Relaxed structures: R-3m PdCoO2(0001) on Cmmm BiTi8O7(010)

14 cells of PdCoO2(0001) on 4 of BiTi8O7(010), with [7-2-50] along [102]; the film is strained by +1.0% and −3.3% in the plane and +0.7% along its normal. The learned potential PET-MAD placed the film on the substrate, for up to three pairs of terminations. DFT then relaxed up to 6 Å on each side of the interface, with the rest of the substrate held and the rest of the film rigid, and the same atoms of each slab alone.

The interface (8 Bi, 28 Co, 112 O, 28 Pd and 64 Ti atoms), relaxed in r2SCAN+rVV10:
240
Lattice="6.0243 7.7975 0 -6.0243 7.7975 0 0 0 40.32" pbc="T T F"
O -1.504 2.413 6.748
O 1.508 2.413 6.748
O -1.502 5.392 6.748
O 1.51 5.392 6.748
O -1.504 10.211 6.748
O 1.508 10.211 6.748
O -1.502 13.189 6.748
O 1.51 13.189 6.748
Ti 0.003 1.487 7.561
Ti -3.008 6.32 7.561
Ti 0.004 6.32 7.561
Ti 3.016 6.32 7.561
Ti -3.009 9.285 7.561
Ti 0.003 9.285 7.561
Ti 3.015 9.285 7.561
Ti 0.004 14.117 7.561
O -4.516 7.803 7.656
O -1.504 7.803 7.656
O 1.508 7.803 7.656
O 4.52 7.803 7.656
Ti -1.504 3.904 7.96
Ti 1.509 3.904 7.96
Ti -1.503 11.701 7.96
Ti 1.509 11.701 7.96
Ti -4.518 7.802 9.644
Ti -1.505 7.802 9.644
Ti 1.507 7.802 9.644
Ti 4.519 7.802 9.644
O -1.504 3.905 9.993
O 1.509 3.905 9.993
O -1.504 11.703 9.993
O 1.509 11.703 9.993
Ti 0.004 2.479 10.106
Ti -3.007 5.33 10.106
Ti 0.005 5.33 10.106
Ti 3.017 5.33 10.106
Ti -3.008 10.277 10.106
Ti 0.004 10.277 10.106
Ti 3.016 10.277 10.106
Ti 0.005 13.127 10.106
O -4.514 6.388 11.009
O -1.501 6.388 11.009
O 1.511 6.388 11.009
O 4.523 6.388 11.009
O -4.514 9.216 11.008
O -1.502 9.216 11.008
O 1.51 9.216 11.008
O 4.522 9.216 11.008
O 0 0 13.014
Bi -3.012 3.899 13.014
Bi 0 3.899 13.014
Bi 3.012 3.899 13.014
Ti -4.518 6.428 13.014
Ti -1.506 6.428 13.014
Ti 1.506 6.428 13.014
Ti 4.518 6.428 13.014
O -3.012 7.798 13.014
O 0 7.797 13.014
O 3.012 7.798 13.014
Ti -4.518 9.167 13.014
Ti -1.506 9.167 13.014
Ti 1.506 9.167 13.014
Ti 4.518 9.167 13.014
Bi 0 11.696 13.014
O -4.518 6.423 15.023
O -1.506 6.423 15.023
O 1.506 6.423 15.023
O 4.518 6.423 15.023
O -4.518 9.172 15.023
O -1.506 9.172 15.023
O 1.506 9.172 15.023
O 4.518 9.172 15.023
Ti 0 2.465 15.881
Ti -3.012 5.332 15.881
Ti 0 5.332 15.881
Ti 3.012 5.332 15.881
Ti -3.012 10.263 15.881
Ti 0 10.263 15.881
Ti 3.012 10.263 15.881
Ti 0 13.13 15.881
O -1.506 3.899 15.981
O 1.506 3.899 15.981
O -1.506 11.696 15.981
O 1.506 11.696 15.981
Ti -4.518 7.798 16.442
Ti -1.506 7.797 16.442
Ti 1.506 7.798 16.442
Ti 4.518 7.798 16.442
Ti -1.504 3.894 17.99
Ti 1.497 3.901 17.98
Ti -1.498 11.694 17.979
Ti 1.502 11.702 17.989
O -4.516 7.8 18.428
O -1.509 7.796 18.424
O 1.508 7.799 18.424
O 4.515 7.796 18.429
Ti 0 1.449 18.512
Ti -3.011 6.345 18.508
Ti 0.004 6.348 18.519
Ti 3.006 6.356 18.508
Ti -3.006 9.241 18.508
Ti -0.007 9.247 18.517
Ti 3.01 9.25 18.507
Ti 0 14.147 18.512
O 1.532 2.487 19.348
O -1.532 13.11 19.345
O -1.514 2.47 19.353
O -1.502 5.314 19.355
O 1.521 5.291 19.377
O -1.522 10.307 19.376
O 1.499 10.281 19.353
O 1.513 13.125 19.352
O 0.007 3.837 21.048
O 3.01 11.695 21.07
O -0.011 11.761 21.057
Bi -2.993 7.776 21.339
Bi -0.002 7.8 21.272
Bi 2.986 7.821 21.346
Bi -0.001 0.002 21.376
Ti 1.474 2.569 21.414
Ti 1.477 10.459 21.443
Ti -1.479 13.026 21.41
Ti -1.502 2.539 21.512
O 3.008 3.902 21.48
Ti -1.478 5.142 21.452
Ti 1.461 5.267 21.467
Ti -1.474 10.33 21.469
Ti 1.513 13.06 21.514
Pd 0.771 2.233 23.639
Pd -2.221 6.122 23.629
Pd 2.159 9.479 23.627
Pd -0.829 13.369 23.641
Pd -1.718 3.448 23.725
Pd 2.989 3.899 23.701
Pd 0.353 5.112 23.655
Pd 2.555 6.654 23.677
Pd -4.752 7.184 23.663
Pd 4.688 8.416 23.655
Pd -2.613 8.946 23.675
Pd -0.406 10.49 23.658
Pd 1.666 12.154 23.728
Pd -0.029 7.8 23.814
O 0.818 2.239 25.817
O -1.764 3.345 25.85
O 2.976 3.906 25.758
O 0.385 5.015 25.824
O -2.193 6.136 25.826
O 2.544 6.688 25.81
O -4.759 7.242 25.815
O 4.694 8.366 25.813
O -2.617 8.925 25.809
O 2.119 9.469 25.827
O -0.467 10.592 25.824
O -0.893 13.372 25.819
O -0.038 7.803 25.858
O 1.692 12.264 25.851
Co 0.264 0.739 26.785
Co -0.165 3.517 26.8
Co -2.749 4.637 26.81
Co 1.979 5.193 26.778
Co -0.601 6.299 26.806
Co 4.137 6.857 26.785
Co -3.177 7.42 26.791
Co 1.558 7.975 26.803
Co -1.032 9.097 26.801
Co 3.704 9.643 26.802
Co -3.613 10.203 26.775
Co 1.123 10.756 26.803
Co -1.455 11.877 26.777
Co 0.694 13.548 26.799
O -0.723 2.014 27.772
O 1.433 3.692 27.761
O -1.156 4.801 27.777
O 3.572 5.357 27.758
O -3.739 5.928 27.775
O 1.001 6.462 27.771
O -1.591 7.593 27.774
O 3.149 8.139 27.769
O -4.168 8.715 27.764
O 0.562 9.258 27.775
O -2.025 10.381 27.76
O 2.713 10.927 27.777
O 0.12 12.046 27.771
O -0.298 14.833 27.765
Pd -0.731 2.026 29.762
Pd 1.421 3.697 29.762
Pd -1.161 4.811 29.762
Pd 3.572 5.368 29.762
Pd -3.743 5.925 29.762
Pd 0.99 6.482 29.762
Pd -1.591 7.596 29.762
Pd 3.142 8.152 29.762
Pd -4.173 8.71 29.762
Pd 0.56 9.266 29.762
Pd -2.022 10.38 29.762
Pd 2.712 10.937 29.762
Pd 0.13 12.051 29.762
Pd -0.3 14.836 29.762
O -0.735 2.033 31.726
O 1.417 3.704 31.726
O -1.165 4.818 31.726
O 3.569 5.375 31.726
O -3.747 5.932 31.726
O 0.987 6.489 31.726
O -1.595 7.603 31.726
O 3.138 8.16 31.726
O -4.177 8.717 31.726
O 0.556 9.274 31.726
O -2.026 10.388 31.726
O 2.708 10.945 31.726
O 0.126 12.059 31.726
O -0.304 14.844 31.726
Co 0.857 2.204 32.728
Co -1.725 3.318 32.728
Co 0.427 4.989 32.728
Co -2.155 6.102 32.728
Co 2.578 6.659 32.728
Co -4.737 7.216 32.728
Co -0.004 7.773 32.728
Co 4.73 8.33 32.728
Co -2.586 8.887 32.728
Co 2.148 9.444 32.728
Co -0.434 10.558 32.728
Co -3.016 11.672 32.728
Co 1.718 12.229 32.728
Co -0.864 13.343 32.728
O 0.292 0.709 33.61
O -0.139 3.494 33.61
O -2.72 4.608 33.61
O 2.013 5.165 33.61
O -0.569 6.279 33.61
O 4.164 6.836 33.61
O -3.151 7.393 33.61
O 1.583 7.95 33.61
O -0.999 9.064 33.61
O 3.734 9.621 33.61
O -3.581 10.178 33.61
O 1.152 10.735 33.61
O -1.43 11.849 33.61
O 0.722 13.52 33.61

The strained slab of R-3m PdCoO2(0001) alone (28 Co, 56 O and 28 Pd atoms), relaxed in r2SCAN+rVV10:
112
Lattice="6.0243 7.7975 0 -6.0243 7.7975 0 0 0 23.04" pbc="T T F"
Pd 0.834 2.218 6.591
Pd -1.748 3.332 6.591
Pd 2.985 3.889 6.591
Pd 0.403 5.003 6.591
Pd -2.179 6.117 6.591
Pd 2.555 6.673 6.591
Pd -4.761 7.231 6.591
Pd -0.027 7.787 6.591
Pd 4.706 8.344 6.591
Pd -2.609 8.901 6.591
Pd 2.124 9.458 6.591
Pd -0.457 10.572 6.591
Pd 1.694 12.243 6.591
Pd -0.888 13.357 6.591
O 0.824 2.237 8.643
O -1.758 3.351 8.643
O 2.975 3.908 8.643
O 0.393 5.022 8.643
O -2.188 6.136 8.643
O 2.545 6.693 8.643
O -4.77 7.25 8.643
O -0.037 7.807 8.643
O 4.697 8.364 8.643
O -2.619 8.921 8.643
O 2.115 9.478 8.643
O -0.467 10.592 8.643
O 1.685 12.263 8.643
O -0.897 13.377 8.643
Co 0.263 0.737 9.614
Co -0.167 3.522 9.614
Co -2.749 4.636 9.614
Co 1.984 5.193 9.614
Co -0.597 6.307 9.614
Co 4.136 6.864 9.614
Co -3.179 7.421 9.614
Co 1.554 7.978 9.614
Co -1.028 9.092 9.614
Co 3.706 9.649 9.614
Co -3.61 10.206 9.614
Co 1.124 10.763 9.614
Co -1.458 11.876 9.614
Co 0.694 13.547 9.614
O -0.728 2.022 10.591
O 1.424 3.693 10.591
O -1.158 4.807 10.591
O 3.575 5.364 10.591
O -3.74 5.921 10.591
O 0.993 6.478 10.591
O -1.588 7.592 10.591
O 3.145 8.149 10.591
O -4.17 8.706 10.591
O 0.563 9.262 10.591
O -2.019 10.377 10.591
O 2.715 10.933 10.591
O 0.133 12.047 10.591
O -0.298 14.832 10.591
Pd -0.731 2.025 12.592
Pd 1.421 3.696 12.592
Pd -1.161 4.81 12.592
Pd 3.572 5.367 12.592
Pd -3.743 5.924 12.592
Pd 0.99 6.481 12.592
Pd -1.592 7.595 12.592
Pd 3.142 8.152 12.592
Pd -4.173 8.709 12.592
Pd 0.56 9.265 12.592
Pd -2.022 10.38 12.592
Pd 2.712 10.936 12.592
Pd 0.13 12.05 12.592
Pd -0.301 14.835 12.592
O -0.735 2.032 14.555
O 1.417 3.703 14.555
O -1.165 4.817 14.555
O 3.568 5.374 14.555
O -3.747 5.931 14.555
O 0.987 6.488 14.555
O -1.595 7.602 14.555
O 3.138 8.159 14.555
O -4.177 8.716 14.555
O 0.556 9.273 14.555
O -2.026 10.387 14.555
O 2.708 10.944 14.555
O 0.126 12.058 14.555
O -0.304 14.843 14.555
Co 0.857 2.203 15.557
Co -1.725 3.317 15.557
Co 0.426 4.988 15.557
Co -2.155 6.101 15.557
Co 2.578 6.659 15.557
Co -4.737 7.215 15.557
Co -0.004 7.772 15.557
Co 4.73 8.329 15.557
Co -2.586 8.886 15.557
Co 2.148 9.443 15.557
Co -0.434 10.557 15.557
Co -3.016 11.671 15.557
Co 1.717 12.228 15.557
Co -0.864 13.342 15.557
O 0.292 0.708 16.439
O -0.139 3.493 16.439
O -2.721 4.607 16.439
O 2.013 5.164 16.439
O -0.569 6.278 16.439
O 4.164 6.835 16.439
O -3.151 7.392 16.439
O 1.582 7.949 16.439
O -0.999 9.063 16.439
O 3.734 9.62 16.439
O -3.581 10.177 16.439
O 1.152 10.734 16.439
O -1.43 11.848 16.439
O 0.722 13.519 16.439

The interface (8 Bi, 28 Co, 112 O, 28 Pd and 64 Ti atoms), relaxed in r2SCAN+rVV10:
240
Lattice="6.0243 7.7975 0 -6.0243 7.7975 0 0 0 40.32" pbc="T T F"
O -1.504 2.413 6.855
O 1.508 2.413 6.855
O -1.502 5.392 6.855
O 1.51 5.392 6.855
O -1.504 10.211 6.855
O 1.508 10.211 6.855
O -1.502 13.189 6.855
O 1.51 13.189 6.855
Ti 0.003 1.487 7.668
Ti -3.008 6.32 7.668
Ti 0.004 6.32 7.668
Ti 3.016 6.32 7.668
Ti -3.009 9.285 7.668
Ti 0.003 9.285 7.668
Ti 3.015 9.285 7.668
Ti 0.004 14.117 7.668
O -4.516 7.803 7.763
O -1.504 7.803 7.763
O 1.508 7.803 7.763
O 4.52 7.803 7.763
Ti -1.504 3.904 8.067
Ti 1.509 3.904 8.067
Ti -1.503 11.701 8.067
Ti 1.509 11.701 8.067
Ti -4.518 7.802 9.751
Ti -1.505 7.802 9.751
Ti 1.507 7.802 9.751
Ti 4.519 7.802 9.751
O -1.504 3.905 10.1
O 1.509 3.905 10.1
O -1.504 11.703 10.1
O 1.509 11.703 10.1
Ti 0.004 2.479 10.212
Ti -3.007 5.33 10.213
Ti 0.005 5.33 10.213
Ti 3.017 5.33 10.213
Ti -3.008 10.277 10.212
Ti 0.004 10.277 10.212
Ti 3.016 10.277 10.212
Ti 0.005 13.127 10.213
O -4.514 6.388 11.116
O -1.501 6.388 11.116
O 1.511 6.388 11.116
O 4.523 6.388 11.116
O -4.514 9.216 11.114
O -1.502 9.216 11.114
O 1.51 9.216 11.114
O 4.522 9.216 11.114
O 0 0 13.12
Bi -3.012 3.899 13.12
Bi 0 3.899 13.12
Bi 3.012 3.899 13.12
Ti -4.518 6.428 13.12
Ti -1.506 6.428 13.12
Ti 1.506 6.428 13.12
Ti 4.518 6.428 13.12
O -3.012 7.798 13.12
O 0 7.797 13.12
O 3.012 7.798 13.12
Ti -4.518 9.167 13.12
Ti -1.506 9.167 13.12
Ti 1.506 9.167 13.12
Ti 4.518 9.167 13.12
Bi 0 11.696 13.12
O -4.518 6.423 15.13
O -1.506 6.423 15.13
O 1.506 6.423 15.13
O 4.518 6.423 15.13
O -4.518 9.172 15.13
O -1.506 9.172 15.13
O 1.506 9.172 15.13
O 4.518 9.172 15.13
Ti 0 2.465 15.988
Ti -3.012 5.332 15.988
Ti 0 5.332 15.988
Ti 3.012 5.332 15.988
Ti -3.012 10.263 15.988
Ti 0 10.263 15.988
Ti 3.012 10.263 15.988
Ti 0 13.13 15.988
O -1.506 3.899 16.088
O 1.506 3.899 16.088
O -1.506 11.696 16.088
O 1.506 11.696 16.088
Ti -4.518 7.798 16.549
Ti -1.506 7.797 16.549
Ti 1.506 7.798 16.549
Ti 4.518 7.798 16.549
Ti -1.512 3.892 18.125
Ti 1.506 3.894 18.081
Ti -1.504 11.7 18.146
Ti 1.503 11.704 18.146
O -4.531 7.801 18.477
O -1.505 7.798 18.487
O 1.505 7.799 18.475
O 4.519 7.799 18.47
Ti -0.018 1.437 18.619
Ti -3.032 6.361 18.633
Ti -0.004 6.373 18.605
Ti 3.027 6.357 18.617
Ti -3.002 9.228 18.619
Ti 0 9.242 18.643
Ti 3.008 9.245 18.643
Ti -0.001 14.143 18.65
O -1.501 2.494 19.521
O 1.505 2.503 19.465
O -1.498 5.314 19.516
O 1.497 5.285 19.458
O 1.494 10.294 19.546
O -1.511 13.109 19.526
O 1.503 13.11 19.538
O -1.518 10.286 19.555
Bi 3.004 7.761 21.199
Bi -0.018 0.025 21.255
Bi -3.031 7.79 21.256
Bi 0.003 7.806 21.285
O -2.946 3.869 21.38
O 0.034 3.895 21.367
O 2.946 3.911 21.369
O -0.052 11.719 21.381
Ti 1.523 2.484 21.482
Ti 1.486 5.236 21.478
Ti -1.474 5.305 21.558
Ti -1.551 10.355 21.707
Ti 1.495 10.426 21.716
Ti -1.502 2.605 21.801
Ti 1.503 12.923 21.893
Ti -1.519 13.002 21.895
O 1.747 2.275 23.445
O 1.375 5.066 23.45
O -1.266 6.072 23.448
O 3.067 9.6 23.433
O 0.073 13.339 23.444
O 3.625 6.563 23.529
O -1.617 9.065 23.486
O 0.573 10.54 23.521
O -1.937 11.712 23.471
O -0.908 3.319 23.551
O -3.513 4.581 23.609
O -3.855 7.256 23.637
O 0.932 7.817 23.604
O -0.389 0.589 23.666
Co 0.763 3.543 24.515
Co 0.357 6.314 24.527
Co -2.221 7.454 24.523
Co 2.542 7.967 24.518
Co -2.646 10.229 24.543
Co -1.383 1.855 24.624
Co -1.834 4.659 24.57
Co 2.961 5.175 24.555
Co 5.119 6.865 24.603
Co -4.809 8.572 24.582
Co -0.037 9.088 24.571
Co 2.098 10.79 24.599
Co -0.444 11.858 24.577
Co -4.391 5.808 24.669
O 0.219 2.078 25.534
O 2.34 3.693 25.501
O -0.22 4.808 25.494
O -2.77 5.986 25.54
O 1.963 6.477 25.491
O -0.628 7.588 25.504
O 4.106 8.123 25.542
O -3.179 8.747 25.506
O 1.577 9.239 25.518
O -1.058 10.39 25.527
O -1.466 13.119 25.531
O -2.372 3.179 25.569
O -5.365 7.107 25.587
O 1.091 12.045 25.585
Pd 0.22 2.062 27.538
Pd 2.363 3.71 27.524
Pd -0.211 4.825 27.521
Pd -2.782 5.963 27.541
Pd 1.957 6.486 27.518
Pd -0.624 7.606 27.524
Pd 4.108 8.15 27.541
Pd -3.197 8.74 27.527
Pd 1.545 9.26 27.53
Pd -1.058 10.394 27.534
Pd -1.481 13.155 27.536
Pd -2.366 3.169 27.552
Pd -5.364 7.081 27.56
Pd 1.088 12.059 27.56
O 0.229 2.046 29.527
O -2.353 3.16 29.527
O 2.381 3.717 29.527
O -0.201 4.831 29.527
O -2.783 5.945 29.527
O 1.95 6.502 29.527
O -5.365 7.059 29.527
O -0.632 7.616 29.527
O 4.102 8.173 29.527
O -3.213 8.73 29.527
O 1.52 9.287 29.527
O -1.062 10.401 29.527
O 1.09 12.072 29.527
O -1.492 13.186 29.527
Co -0.331 0.545 30.499
Co -0.761 3.329 30.499
Co -3.343 4.443 30.499
Co 1.39 5 30.499
Co -1.192 6.114 30.499
Co 3.542 6.671 30.499
Co -3.774 7.228 30.499
Co 0.96 7.785 30.499
Co -1.622 8.899 30.499
Co 3.111 9.456 30.499
Co -4.204 10.013 30.499
Co 0.529 10.57 30.499
Co -2.052 11.684 30.499
Co 0.099 13.355 30.499
O -1.321 1.831 31.45
O 0.831 3.502 31.45
O -1.751 4.616 31.45
O 2.982 5.173 31.45
O -4.333 5.729 31.45
O 0.401 6.286 31.45
O 5.134 6.843 31.45
O -2.181 7.4 31.45
O 2.552 7.957 31.45
O -4.763 8.514 31.45
O -0.03 9.071 31.45
O -2.611 10.185 31.45
O 2.122 10.742 31.45
O -0.46 11.856 31.45
Pd -1.315 1.851 33.526
Pd 0.836 3.522 33.526
Pd -1.746 4.636 33.526
Pd 2.988 5.193 33.526
Pd -4.327 5.75 33.526
Pd 0.406 6.307 33.526
Pd 5.139 6.864 33.526
Pd -2.176 7.421 33.526
Pd 2.557 7.978 33.526
Pd -4.758 8.535 33.526
Pd -0.024 9.092 33.526
Pd -2.606 10.206 33.526
Pd 2.127 10.763 33.526
Pd -0.455 11.877 33.526

The strained slab of R-3m PdCoO2(0001) alone (28 Co, 56 O and 28 Pd atoms), relaxed in r2SCAN+rVV10:
112
Lattice="6.0243 7.7975 0 -6.0243 7.7975 0 0 0 23.04" pbc="T T F"
O -0.382 0.583 6.569
O -0.812 3.369 6.569
O -3.394 4.482 6.569
O 1.339 5.039 6.569
O -1.242 6.153 6.569
O 3.491 6.71 6.569
O -3.825 7.267 6.57
O 0.909 7.824 6.569
O -1.673 8.938 6.569
O 3.061 9.495 6.569
O -4.254 10.052 6.569
O 0.479 10.609 6.57
O -2.104 11.723 6.569
O 0.049 13.394 6.569
Co -1.377 1.873 7.461
Co 0.774 3.544 7.461
Co -1.808 4.658 7.461
Co 2.926 5.215 7.461
Co -4.389 5.771 7.461
Co 0.344 6.329 7.461
Co 5.077 6.886 7.461
Co -2.238 7.443 7.461
Co 2.495 8 7.461
Co -4.82 8.557 7.461
Co -0.086 9.113 7.461
Co -2.668 10.227 7.461
Co 2.065 10.784 7.461
Co -0.517 11.899 7.461
O 0.215 2.042 8.463
O -2.367 3.156 8.463
O 2.366 3.713 8.463
O -0.216 4.827 8.463
O -2.797 5.941 8.463
O 1.936 6.498 8.463
O -5.379 7.055 8.463
O -0.646 7.612 8.463
O 4.088 8.169 8.463
O -3.228 8.726 8.463
O 1.506 9.283 8.463
O -1.076 10.397 8.463
O 1.075 12.067 8.463
O -1.507 13.181 8.463
Pd 0.209 2.048 10.441
Pd -2.373 3.162 10.441
Pd 2.361 3.719 10.441
Pd -0.221 4.833 10.441
Pd -2.803 5.947 10.441
Pd 1.931 6.503 10.441
Pd -5.385 7.061 10.441
Pd -0.651 7.617 10.441
Pd 4.082 8.174 10.441
Pd -3.233 8.731 10.441
Pd 1.5 9.288 10.441
Pd -1.082 10.402 10.441
Pd 1.07 12.073 10.441
Pd -1.512 13.187 10.441
O 0.205 2.051 12.442
O -2.377 3.165 12.442
O 2.357 3.722 12.442
O -0.225 4.836 12.442
O -2.807 5.95 12.442
O 1.926 6.507 12.442
O -5.389 7.064 12.442
O -0.655 7.621 12.442
O 4.078 8.178 12.442
O -3.237 8.735 12.442
O 1.496 9.291 12.442
O -1.086 10.405 12.442
O 1.066 12.076 12.442
O -1.516 13.19 12.442
Co -0.355 0.549 13.414
Co -0.785 3.334 13.414
Co -3.367 4.448 13.414
Co 1.366 5.005 13.414
Co -1.216 6.119 13.414
Co 3.518 6.676 13.414
Co -3.797 7.233 13.414
Co 0.936 7.79 13.414
Co -1.646 8.904 13.414
Co 3.088 9.461 13.414
Co -4.228 10.018 13.414
Co 0.506 10.575 13.414
Co -2.076 11.688 13.414
Co 0.075 13.359 13.414
O -1.344 1.835 14.365
O 0.807 3.506 14.365
O -1.775 4.62 14.365
O 2.959 5.177 14.365
O -4.357 5.734 14.365
O 0.377 6.291 14.365
O 5.11 6.848 14.365
O -2.205 7.405 14.365
O 2.528 7.962 14.365
O -4.787 8.519 14.365
O -0.053 9.076 14.365
O -2.635 10.19 14.365
O 2.098 10.747 14.365
O -0.484 11.861 14.365
Pd -1.339 1.856 16.441
Pd 0.813 3.527 16.441
Pd -1.769 4.641 16.441
Pd 2.964 5.198 16.441
Pd -4.351 5.755 16.441
Pd 0.382 6.311 16.441
Pd 5.116 6.869 16.441
Pd -2.2 7.426 16.441
Pd 2.534 7.982 16.441
Pd -4.782 8.539 16.441
Pd -0.048 9.096 16.441
Pd -2.63 10.21 16.441
Pd 2.103 10.767 16.441
Pd -0.478 11.881 16.441
